Relaxed structures: Fm-3m NaBr(100) on Pm-3m BaSnO3(100)

5 cells of NaBr(100) on 5 of BaSnO3(100), with [03-1] along [012]; the film is strained by −1.0% and −1.0% in the plane and +0.6% along its normal. The learned potential PET-MAD placed the film on the substrate, for up to three pairs of terminations. DFT then relaxed up to 6 Å on each side of the interface, with the rest of the substrate held and the rest of the film rigid, and the same atoms of each slab alone.

The interface (25 Ba, 35 Br, 35 Na, 75 O and 25 Sn atoms), relaxed in r2SCAN+rVV10:
195
Lattice="4.1233 8.2465 0 -8.2465 4.1233 0 0 0 53.76" pbc="T T F"
O -2.065 2.06 7.241
O -6.188 6.183 7.241
O -2.065 6.183 7.241
O 2.059 6.183 7.241
O -2.065 10.307 7.241
Ba -8.245 4.122 7.365
Ba -4.122 4.122 7.365
Ba 0.001 4.122 7.365
Ba -4.122 8.245 7.365
Ba 0.001 8.245 7.365
Sn -2.063 2.059 9.28
O 0 2.06 9.301
O -6.184 4.122 9.301
O -2.061 4.122 9.301
Sn -6.186 6.183 9.28
O -4.123 6.183 9.301
Sn -2.063 6.183 9.28
O 0 6.183 9.301
Sn 2.061 6.183 9.28
O -6.184 8.245 9.301
O -2.061 8.245 9.301
O 2.062 8.245 9.301
O -4.123 10.307 9.301
Sn -2.063 10.306 9.28
O 0 10.307 9.301
O -2.063 2.062 11.351
Ba -4.126 4.12 11.379
Ba -0.003 4.12 11.379
O -6.186 6.185 11.351
O -2.063 6.185 11.351
O 2.061 6.185 11.351
Ba -4.126 8.244 11.379
Ba -0.002 8.244 11.379
Ba 4.121 8.244 11.379
O -2.063 10.309 11.351
O -4.123 2.062 13.414
Sn -2.062 2.062 13.414
O 0 2.062 13.414
O -6.185 4.123 13.414
O -2.062 4.123 13.414
O 2.062 4.123 13.414
Sn -6.185 6.185 13.414
O -4.123 6.185 13.414
Sn -2.062 6.185 13.414
O 0 6.185 13.414
Sn 2.062 6.185 13.414
O -2.062 8.247 13.414
O 2.062 8.246 13.414
O -4.123 10.308 13.414
Sn -2.062 10.308 13.414
Ba 0 0 15.475
O -2.062 2.062 15.475
Ba -4.123 4.123 15.475
Ba 0 4.123 15.475
O -6.185 6.185 15.475
O -2.062 6.185 15.475
O 2.062 6.185 15.475
Ba -4.123 8.246 15.475
Ba 0 8.246 15.475
O -2.062 10.308 15.475
O -4.123 2.062 17.537
Sn -2.062 2.062 17.537
O 0 2.062 17.537
O -6.185 4.123 17.537
O -2.062 4.123 17.537
O 2.062 4.123 17.537
Sn -6.185 6.185 17.537
O -4.123 6.185 17.537
Sn -2.062 6.185 17.537
O 0 6.185 17.537
Sn 2.062 6.185 17.537
O -2.062 8.247 17.537
O 2.062 8.246 17.537
O -4.123 10.308 17.537
Sn -2.062 10.308 17.537
Ba 0 0 19.599
O -2.062 2.062 19.599
Ba -4.123 4.123 19.599
Ba 0 4.123 19.599
O -6.185 6.185 19.599
O -2.062 6.185 19.599
O 2.062 6.185 19.599
Ba -4.123 8.246 19.599
Ba 0 8.246 19.599
O -2.062 10.308 19.599
O -4.128 2.067 21.647
O -6.179 4.128 21.648
O -2.067 4.118 21.647
O -4.118 6.179 21.648
Sn 2.062 6.185 21.623
Sn -2.07 2.065 21.66
O 0.001 2.061 21.701
Sn -6.176 6.181 21.661
Sn -2.065 6.176 21.661
O -0.012 6.19 21.652
O -6.19 8.234 21.651
O -2.062 8.246 21.702
O 2.067 8.259 21.651
O -4.11 10.303 21.651
Sn -2.058 10.317 21.661
O 2.064 6.183 23.614
O -2.151 2.137 23.746
Ba -8.228 4.142 23.736
Ba -0.015 4.104 23.736
O -6.094 6.111 23.75
O -2.137 6.094 23.747
Ba -4.104 8.229 23.737
Ba -0.019 8.263 23.735
O -1.988 10.398 23.748
Ba -4.123 4.123 23.806
O 2.075 4.148 25.583
O 0.025 6.173 25.577
Sn 2.062 6.185 25.587
O 2.049 8.222 25.576
O -4.148 10.321 25.583
O 0.001 2.061 25.671
O -2.06 8.245 25.67
Sn -2.062 2.018 25.778
Sn -6.183 6.227 25.784
Sn -2.018 6.183 25.781
Sn -2.103 10.308 25.781
O -6.265 4.145 26.003
O -1.977 4.099 26
O -4.099 6.264 26.004
O -0.021 10.223 25.999
Na -1.289 3.842 28.395
Na -6.94 4.374 28.4
Na -3.849 6.927 28.408
Na -0.259 9.523 28.389
Br -1.592 0.927 28.613
Br -0.938 6.63 28.611
Br -6.639 7.281 28.609
Br -3.169 9.83 28.611
Br -4.114 4.102 28.883
Na 2.079 6.166 28.919
Na -1.633 0.872 31.638
Br -1.188 3.726 31.603
Br -7.044 4.478 31.604
Na -0.886 6.586 31.64
Br -3.741 7.03 31.603
Na -6.6 7.331 31.642
Br -0.369 9.42 31.605
Na -3.221 9.865 31.64
Na -4.116 4.1 31.662
Br 2.069 6.162 31.658
Na -1.23 3.689 34.587
Br -4.116 4.101 34.587
Na -7.002 4.514 34.587
Na 2.069 6.163 34.587
Br -0.817 6.575 34.587
Na -3.704 6.988 34.587
Br -6.59 7.4 34.587
Br 2.481 9.049 34.587
Na -0.405 9.462 34.587
Br -3.291 9.874 34.587
Br -1.23 3.689 37.55
Na -4.116 4.101 37.55
Br -7.002 4.514 37.55
Br 2.069 6.163 37.55
Na -0.817 6.575 37.55
Br -3.704 6.988 37.55
Na -6.59 7.4 37.55
Na 2.481 9.049 37.55
Br -0.405 9.462 37.55
Na -3.291 9.874 37.55
Na -1.23 3.689 40.513
Br -4.116 4.101 40.513
Na -7.002 4.514 40.513
Na 2.069 6.163 40.513
Br -0.817 6.575 40.513
Na -3.704 6.988 40.513
Br -6.59 7.4 40.513
Br 2.481 9.049 40.513
Na -0.405 9.462 40.513
Br -3.291 9.874 40.513
Br -1.226 3.687 43.458
Na -4.105 4.105 43.495
Br -6.999 4.512 43.458
Br 2.073 6.161 43.458
Na -0.806 6.579 43.495
Br -3.7 6.986 43.458
Na -6.579 7.404 43.495
Na 2.492 9.053 43.495
Br -0.401 9.46 43.458
Na -3.28 9.878 43.495
Na -1.224 3.688 46.366
Na -6.996 4.513 46.366
Na 2.075 6.162 46.366
Na -3.698 6.987 46.366
Na -0.399 9.461 46.366
Br -4.111 4.098 46.503
Br -0.812 6.572 46.503
Br -6.585 7.396 46.503
Br 2.487 9.046 46.503
Br -3.286 9.87 46.503

The strained slab of Fm-3m NaBr(100) alone (35 Br and 35 Na atoms), relaxed in r2SCAN+rVV10:
70
Lattice="4.1233 8.2465 0 -8.2465 4.1233 0 0 0 32" pbc="T T F"
Br -6.59 7.394 7.05
Br -4.115 4.096 7.053
Br -0.817 6.571 7.051
Br 2.484 9.043 7.054
Br -3.293 9.871 7.051
Na -1.231 3.683 7.189
Na -6.997 4.511 7.191
Na 2.067 6.158 7.184
Na -3.701 6.99 7.186
Na -0.401 9.46 7.185
Na -4.116 4.099 10.044
Na -0.819 6.574 10.047
Na -6.589 7.392 10.05
Na 2.476 9.046 10.048
Na -3.293 9.873 10.049
Br -1.232 3.686 10.089
Br -7.004 4.508 10.092
Br 2.065 6.159 10.091
Br -3.71 6.986 10.089
Br -0.408 9.458 10.086
Na -1.236 3.687 13.034
Br -4.122 4.1 13.034
Na -7.008 4.512 13.034
Na 2.063 6.161 13.034
Br -0.823 6.574 13.034
Na -3.71 6.986 13.034
Br -6.596 7.398 13.034
Br 2.475 9.048 13.034
Na -0.411 9.46 13.034
Br -3.297 9.872 13.034
Br -1.236 3.687 15.997
Na -4.122 4.1 15.997
Br -7.008 4.512 15.997
Br 2.063 6.161 15.997
Na -0.823 6.574 15.997
Br -3.71 6.986 15.997
Na -6.596 7.398 15.997
Na 2.475 9.048 15.997
Br -0.411 9.46 15.997
Na -3.297 9.872 15.997
Na -1.236 3.687 18.96
Br -4.122 4.1 18.96
Na -7.008 4.512 18.96
Na 2.063 6.161 18.96
Br -0.823 6.574 18.96
Na -3.71 6.986 18.96
Br -6.596 7.398 18.96
Br 2.475 9.048 18.96
Na -0.411 9.46 18.96
Br -3.297 9.872 18.96
Br -1.232 3.686 21.905
Na -4.111 4.103 21.942
Br -7.004 4.51 21.905
Br 2.067 6.16 21.905
Na -0.812 6.577 21.942
Br -3.706 6.984 21.905
Na -6.585 7.402 21.942
Na 2.486 9.051 21.942
Br -0.407 9.458 21.905
Na -3.286 9.876 21.942
Na -1.23 3.686 24.813
Na -7.002 4.511 24.813
Na 2.069 6.16 24.813
Na -3.704 6.985 24.813
Na -0.405 9.459 24.813
Br -4.116 4.096 24.95
Br -0.818 6.57 24.95
Br -6.59 7.395 24.95
Br 2.481 9.044 24.95
Br -3.292 9.869 24.95

The interface (25 Ba, 35 Br, 35 Na, 75 O and 25 Sn atoms), relaxed in r2SCAN+rVV10:
195
Lattice="4.1233 8.2465 0 -8.2465 4.1233 0 0 0 53.76" pbc="T T F"
Sn -2.063 2.06 7.105
O -0.001 2.059 7.086
O -6.182 4.122 7.086
O -2.059 4.122 7.086
Sn -6.187 6.184 7.105
O -4.124 6.182 7.086
Sn -2.063 6.184 7.105
O -0.001 6.182 7.086
Sn 2.06 6.184 7.105
O -6.182 8.245 7.086
O -2.059 8.245 7.086
O 2.064 8.245 7.086
O -4.124 10.306 7.086
Sn -2.063 10.307 7.105
O -0.001 10.306 7.086
O -2.062 2.061 9.131
Ba -4.125 4.12 9.077
Ba -0.002 4.12 9.077
O -6.185 6.184 9.131
O -2.062 6.184 9.131
O 2.062 6.184 9.131
Ba -4.125 8.243 9.077
Ba -0.002 8.243 9.077
Ba 4.122 8.243 9.077
O -2.062 10.307 9.131
O -4.123 2.061 11.187
Sn -2.061 2.06 11.193
O 0.001 2.061 11.187
O -6.183 4.122 11.188
O -2.059 4.122 11.188
Sn -6.184 6.183 11.193
O -4.123 6.184 11.187
Sn -2.061 6.183 11.193
O 0.001 6.184 11.187
Sn 2.062 6.183 11.193
O -6.183 8.245 11.188
O -2.059 8.245 11.188
O 2.064 8.245 11.188
O -4.122 10.308 11.187
Sn -2.061 10.306 11.193
Ba 0 0 13.248
O -2.062 2.062 13.248
Ba -4.123 4.123 13.248
Ba 0 4.123 13.248
O -6.185 6.185 13.248
O -2.062 6.185 13.248
O 2.062 6.185 13.248
Ba -4.123 8.246 13.248
Ba 0 8.246 13.248
O -2.062 10.308 13.248
O -4.123 2.062 15.309
Sn -2.062 2.062 15.309
O 0 2.062 15.309
O -6.185 4.123 15.309
O -2.062 4.123 15.309
O 2.062 4.123 15.309
Sn -6.185 6.185 15.309
O -4.123 6.185 15.309
Sn -2.062 6.185 15.309
O 0 6.185 15.309
Sn 2.062 6.185 15.309
O -2.062 8.247 15.309
O 2.062 8.246 15.309
O -4.123 10.308 15.309
Sn -2.062 10.308 15.309
Ba 0 0 17.371
O -2.062 2.062 17.371
Ba -4.123 4.123 17.371
Ba 0 4.123 17.371
O -6.185 6.185 17.371
O -2.062 6.185 17.371
O 2.062 6.185 17.371
Ba -4.123 8.246 17.371
Ba 0 8.246 17.371
O -2.062 10.308 17.371
O -4.123 2.062 19.432
Sn -2.062 2.062 19.432
O 0 2.062 19.432
O -6.185 4.123 19.432
O -2.062 4.123 19.432
O 2.062 4.123 19.432
Sn -6.185 6.185 19.432
O -4.123 6.185 19.432
Sn -2.062 6.185 19.432
O 0 6.185 19.432
Sn 2.062 6.185 19.432
O -2.062 8.247 19.432
O 2.062 8.246 19.432
O -4.123 10.308 19.432
Sn -2.062 10.308 19.432
O -2.053 2.038 21.488
Ba -4.124 4.123 21.463
Ba 0.003 4.126 21.468
O -6.197 6.204 21.487
O -2.041 6.197 21.486
O 2.063 6.188 21.508
Ba 0.002 8.243 21.468
Ba 4.119 8.244 21.469
Ba -4.127 8.251 21.468
O -2.083 10.299 21.489
O 0 2.059 23.532
O -6.198 4.114 23.498
O -2.05 4.131 23.489
O -4.133 6.197 23.488
O -2.065 8.248 23.531
O 0.007 10.295 23.499
Sn -2.063 2.07 23.558
O 2.048 4.131 23.583
Sn -6.184 6.179 23.556
Sn -2.07 6.184 23.554
O 0.005 6.2 23.584
Sn 2.058 6.185 23.603
O 2.072 8.24 23.595
O -4.133 10.299 23.593
Sn -2.056 10.309 23.559
Ba 0.005 0.027 25.469
Ba -4.129 4.126 25.457
Ba -0.014 4.093 25.466
Ba -4.097 8.237 25.465
Ba -0.03 8.256 25.47
O -2.052 2.131 25.587
O -6.183 6.126 25.581
O -2.126 6.186 25.579
O -2 10.301 25.588
O 2.049 6.18 25.693
Na 1.992 6.151 27.974
Br 1.536 3.311 28.768
Br -0.858 6.561 28.767
Br 2.38 8.97 28.758
Br -3.449 9.841 28.765
Br -4.226 4.08 28.886
Na -1.371 3.596 28.956
Na -7.08 4.558 29.005
Na -3.748 6.932 28.986
Na -0.585 9.47 28.976
Na 1.552 3.31 31.765
Br -1.356 3.634 31.823
Br -7.108 4.515 31.84
Br 1.956 6.138 31.837
Na -0.874 6.533 31.758
Br -3.793 6.951 31.833
Na 2.349 8.969 31.762
Br -0.55 9.446 31.83
Na -3.462 9.86 31.769
Na -4.229 4.074 31.863
Br 1.539 3.25 34.775
Na -1.347 3.662 34.775
Br -4.233 4.075 34.775
Na -7.12 4.487 34.775
Na 1.952 6.136 34.775
Br -0.935 6.549 34.775
Na -3.821 6.961 34.775
Br 2.364 9.023 34.775
Na -0.522 9.435 34.775
Br -3.409 9.847 34.775
Na 1.539 3.25 37.738
Br -1.347 3.662 37.738
Na -4.233 4.075 37.738
Br -7.12 4.487 37.738
Br 1.952 6.136 37.738
Na -0.935 6.549 37.738
Br -3.821 6.961 37.738
Na 2.364 9.023 37.738
Br -0.522 9.435 37.738
Na -3.409 9.847 37.738
Br 1.539 3.25 40.701
Na -1.347 3.662 40.701
Br -4.233 4.075 40.701
Na -7.12 4.487 40.701
Na 1.952 6.136 40.701
Br -0.935 6.549 40.701
Na -3.821 6.961 40.701
Br 2.364 9.023 40.701
Na -0.522 9.435 40.701
Br -3.409 9.847 40.701
Br -1.343 3.661 43.646
Br -7.116 4.485 43.646
Br 1.955 6.135 43.646
Br -3.817 6.959 43.646
Br -0.519 9.433 43.646
Na 1.55 3.254 43.682
Na -4.223 4.078 43.682
Na -0.924 6.552 43.682
Na 2.375 9.026 43.682
Na -3.398 9.851 43.682
Na -1.341 3.661 46.554
Na -7.114 4.486 46.554
Na 1.958 6.135 46.554
Na -3.815 6.96 46.554
Na -0.516 9.434 46.554
Br 1.545 3.246 46.691
Br -4.228 4.071 46.691
Br -0.929 6.545 46.691
Br 2.369 9.019 46.691
Br -3.403 9.844 46.691
